Relaxed crystal structures

AgAlSeS (I212121), relaxed in HSE06:
{"group": "I2_12_12_1", "cell": {"a": 5.953, "b": 5.801, "c": 10.67}, "sites": [["Ag", "4c", 0, 0.25, 0.1388], ["Al", "4c", 0, 0.25, 0.6299], ["Se", "4b", 0.25, 0.5336, 0], ["S", "4a", 0.3013, 0, 0.25]]}

AgAlTeS (I212121), relaxed in HSE06:
{"group": "I2_12_12_1", "cell": {"a": 6.296, "b": 5.942, "c": 11.073}, "sites": [["Ag", "4c", 0, 0.25, 0.1475], ["Al", "4c", 0, 0.25, 0.6398], ["Te", "4b", 0.25, 0.5181, 0], ["S", "4a", 0.3062, 0, 0.25]]}
